Relaxed crystal structures

CuAu3 (Pm-3m), relaxed in r2SCAN:
{"group": "Pm-3m", "cell": {"a": 4.016}, "sites": [["Cu", "1a", 0, 0, 0], ["Au", "3c", 0, 0.5, 0.5]]}

CuAu (P4/mmm), relaxed in r2SCAN:
{"group": "P4/mmm", "cell": {"a": 2.873, "c": 3.536}, "sites": [["Cu", "1a", 0, 0, 0], ["Au", "1d", 0.5, 0.5, 0.5]]}

CuAu (P4/mmm), relaxed in PBEsol:
{"group": "P4/mmm", "cell": {"a": 2.818, "c": 3.577}, "sites": [["Cu", "1a", 0, 0, 0], ["Au", "1d", 0.5, 0.5, 0.5]]}

Na2CuAu3 (R-3m), relaxed in r2SCAN:
{"group": "R-3m", "cell": {"a": 5.572, "c": 12.56}, "sites": [["Cu", "3a", 0, 0, 0], ["Au", "9d", 0.5, 0, 0.5], ["Na", "6c", 0, 0, 0.3762]]}

Na4CuAu (I422), relaxed in r2SCAN:
{"group": "I422", "cell": {"a": 7.461, "c": 5.201}, "sites": [["Cu", "2a", 0, 0, 0], ["Au", "2b", 0, 0, 0.5], ["Na", "8j", 0.1682, 0.6682, 0.25]]}

CuAu5 (P-62m), relaxed in r2SCAN:
{"group": "P-62m", "cell": {"a": 4.965, "c": 4.714}, "sites": [["Cu", "1a", 0, 0, 0], ["Au", "2c", "1/3", "2/3", 0], ["Au", "3g", 0.326, 0, 0.5]]}

CuAu5 (P4/mmm), relaxed in r2SCAN:
{"group": "P4/mmm", "cell": {"a": 2.937, "c": 11.554}, "sites": [["Cu", "1a", 0, 0, 0], ["Au", "2h", 0.5, 0.5, 0.1451], ["Au", "2g", 0, 0, 0.3235], ["Au", "1d", 0.5, 0.5, 0.5]]}

CuAu4 (I4/m), relaxed in r2SCAN:
{"group": "I4/m", "cell": {"a": 6.385, "c": 4.053}, "sites": [["Cu", "2a", 0, 0, 0], ["Au", "8h", 0.2046, 0.3977, 0]]}
